Relaxed structures: Fm-3m Au(111) on I4/mmm Ba2ZrO4(001)

12 cells of Au(111) on 5 of Ba2ZrO4(001), with [10-1] along [1-10]; the film is strained by +1.7% and −2.1% in the plane and +0.3% along its normal. The learned potential PET-MAD placed the film on the substrate, for up to three pairs of terminations. DFT then relaxed up to 6 Å on each side of the interface, with the rest of the substrate held and the rest of the film rigid, and the same atoms of each slab alone.

The interface (Au60Ba30O60Zr15), relaxed in r2SCAN+rVV10:
165
Lattice="4.1816 4.1816 0 -12.5449 8.3632 0 0 0 44.8" pbc="T T F"
O -4.193 4.186 7.265
O -0.012 4.186 7.265
O 4.17 4.186 7.265
O -8.375 8.367 7.265
O -4.193 8.367 7.265
Ba -2.087 2.093 7.383
Ba 2.094 2.093 7.383
Ba -6.269 6.275 7.383
Ba -2.087 6.275 7.383
Ba -6.269 10.457 7.383
Zr -0.003 0.002 9.329
O -0.007 2.093 9.335
Zr -4.185 4.184 9.329
O -2.096 4.179 9.332
Zr -0.003 4.184 9.329
O 2.086 4.179 9.332
O -8.37 6.275 9.335
O -4.188 6.275 9.335
O -0.007 6.275 9.335
O -10.459 8.36 9.332
Zr -8.366 8.366 9.329
O -6.277 8.36 9.332
Zr -4.185 8.366 9.329
O -2.096 8.36 9.332
O -8.37 10.457 9.335
Ba -2.094 2.091 11.338
Ba 2.088 2.091 11.338
Ba -6.276 6.273 11.338
Ba -2.094 6.273 11.338
Ba -6.276 10.454 11.338
O -0.005 0.008 11.479
O -4.187 4.19 11.479
O -0.006 4.19 11.479
O -8.369 8.371 11.479
O -4.187 8.371 11.479
O -2.091 2.091 13.942
O 2.091 2.091 13.942
O -6.272 6.272 13.942
O -2.091 6.272 13.942
O -6.272 10.454 13.942
Ba 0 0 14.078
Ba -4.182 4.182 14.078
Ba 0 4.182 14.078
Ba -8.363 8.363 14.078
Ba -4.182 8.363 14.078
Zr -2.091 2.091 16.061
O 0 2.091 16.061
Zr 2.091 2.091 16.061
O -6.272 4.182 16.061
O -2.091 4.182 16.061
O 2.091 4.182 16.061
O -8.363 6.272 16.061
Zr -6.272 6.272 16.061
O -4.182 6.272 16.061
Zr -2.091 6.272 16.061
O 0 6.272 16.061
O -10.454 8.363 16.061
O -6.272 8.363 16.061
O -8.363 10.454 16.061
Zr -6.272 10.454 16.061
Ba 0 0 18.043
Ba -4.182 4.182 18.043
Ba 0 4.182 18.043
Ba -8.363 8.363 18.043
Ba -4.182 8.363 18.043
O -2.091 2.091 18.179
O 2.091 2.091 18.179
O -6.272 6.272 18.179
O -2.091 6.272 18.179
O -6.272 10.454 18.179
O 0.038 0.037 20.708
O 0.015 4.097 20.652
O -4.197 4.211 20.653
O -8.447 8.367 20.654
O -4.144 8.355 20.656
Ba -2.088 2.099 20.799
Ba 2.082 2.08 20.802
Ba -6.269 6.257 20.798
Ba -2.102 6.276 20.797
Ba -6.26 10.455 20.799
O -0.001 6.265 22.689
O -6.277 8.359 22.684
Zr -4.183 4.176 22.79
O -2.086 4.178 22.768
Zr 0 4.178 22.788
O 2.102 4.172 22.767
O -8.363 6.274 22.782
O -4.182 6.265 22.812
Zr -8.362 8.362 22.788
Zr -4.184 8.359 22.792
O -2.096 8.36 22.823
O -8.369 10.462 22.759
Zr -8.368 12.537 22.787
O -0.001 2.074 22.875
O -10.467 8.361 22.876
Ba -2.144 2.094 24.764
O -4.151 4.054 24.847
O 0.06 4.294 24.839
Ba -6.267 6.305 24.779
Ba -2.056 6.266 24.779
O -8.242 8.438 24.842
Ba -6.267 10.398 24.761
Ba -10.448 10.457 24.766
O -4.324 8.375 24.852
O -8.457 12.44 24.988
Au -8.583 12.241 27.291
Au -3.787 3.146 27.735
Au 1.091 4.509 27.716
Au -5.145 8.688 27.709
Au -7.965 9.369 27.695
Au -4.467 5.913 27.846
Au -2.377 8.014 27.847
Au -0.977 2.426 27.881
Au -1.68 5.207 27.905
Au -7.272 6.607 27.912
Au -10.042 7.317 27.875
Au -10.717 10.116 27.945
Au -7.543 11.019 30.115
Au 0.182 1.211 30.213
Au -2.622 1.95 30.183
Au 2.303 3.396 30.172
Au -0.478 4.02 30.25
Au -3.291 4.724 30.24
Au -8.902 6.12 30.239
Au -1.2 6.835 30.232
Au -4 7.529 30.225
Au -6.772 8.263 30.199
Au -9.555 8.919 30.25
Au -6.084 5.444 30.251
Au 0.699 2.859 32.582
Au -2.089 3.556 32.582
Au -4.877 4.253 32.582
Au 2.79 4.949 32.582
Au 0.002 5.646 32.582
Au -2.786 6.343 32.582
Au -5.573 7.04 32.582
Au -8.361 7.737 32.582
Au -11.149 8.434 32.582
Au -3.483 9.131 32.582
Au -6.27 9.828 32.582
Au -9.058 10.525 32.582
Au -0.921 2.385 34.961
Au -3.708 3.082 34.961
Au 1.17 4.475 34.961
Au -1.618 5.172 34.961
Au -4.405 5.869 34.961
Au -7.193 6.566 34.961
Au -9.981 7.263 34.961
Au -2.314 7.96 34.961
Au -5.102 8.657 34.961
Au -7.89 9.354 34.961
Au -10.678 10.051 34.961
Au -8.587 12.142 34.961
Au 0.248 1.22 37.398
Au -2.54 1.917 37.398
Au 2.339 3.311 37.398
Au -0.449 4.008 37.398
Au -3.237 4.705 37.398
Au -6.025 5.402 37.398
Au -8.812 6.098 37.398
Au -1.146 6.795 37.398
Au -3.934 7.492 37.398
Au -6.722 8.189 37.398
Au -9.509 8.886 37.398
Au -7.419 10.977 37.398

The strained slab of Fm-3m Au(111) alone (Au60), relaxed in r2SCAN+rVV10:
60
Lattice="4.1816 4.1816 0 -12.5449 8.3632 0 0 0 23.04" pbc="T T F"
Au -0.996 2.425 6.748
Au -3.783 3.121 6.747
Au 1.097 4.515 6.748
Au -1.691 5.212 6.747
Au -4.479 5.909 6.748
Au -7.267 6.605 6.748
Au -10.055 7.302 6.749
Au -2.389 8 6.747
Au -5.176 8.696 6.748
Au -7.964 9.394 6.749
Au -10.753 10.09 6.749
Au -8.661 12.182 6.749
Au 0.18 1.238 9.159
Au -2.607 1.935 9.159
Au 2.271 3.329 9.158
Au -0.517 4.026 9.159
Au -3.305 4.721 9.158
Au -6.092 5.419 9.159
Au -8.88 6.116 9.159
Au -1.214 6.812 9.159
Au -4.001 7.51 9.159
Au -6.789 8.206 9.158
Au -9.578 8.904 9.159
Au -7.487 10.994 9.159
Au 0.669 2.842 11.524
Au -2.119 3.539 11.524
Au -4.907 4.236 11.524
Au 2.759 4.933 11.524
Au -0.028 5.63 11.524
Au -2.816 6.327 11.524
Au -5.604 7.024 11.524
Au -8.392 7.721 11.524
Au -11.179 8.418 11.524
Au -3.513 9.114 11.524
Au -6.301 9.811 11.524
Au -9.089 10.508 11.524
Au -0.951 2.368 13.903
Au -3.739 3.065 13.903
Au 1.14 4.459 13.903
Au -1.648 5.156 13.903
Au -4.436 5.853 13.903
Au -7.224 6.55 13.903
Au -10.011 7.246 13.903
Au -2.345 7.943 13.903
Au -5.133 8.64 13.903
Au -7.92 9.337 13.903
Au -10.708 10.034 13.903
Au -8.617 12.125 13.903
Au 0.217 1.203 16.34
Au -2.57 1.9 16.34
Au 2.308 3.294 16.34
Au -0.479 3.991 16.34
Au -3.267 4.688 16.34
Au -6.055 5.385 16.34
Au -8.843 6.082 16.34
Au -1.176 6.779 16.34
Au -3.964 7.476 16.34
Au -6.752 8.172 16.34
Au -9.54 8.87 16.34
Au -7.449 10.96 16.34
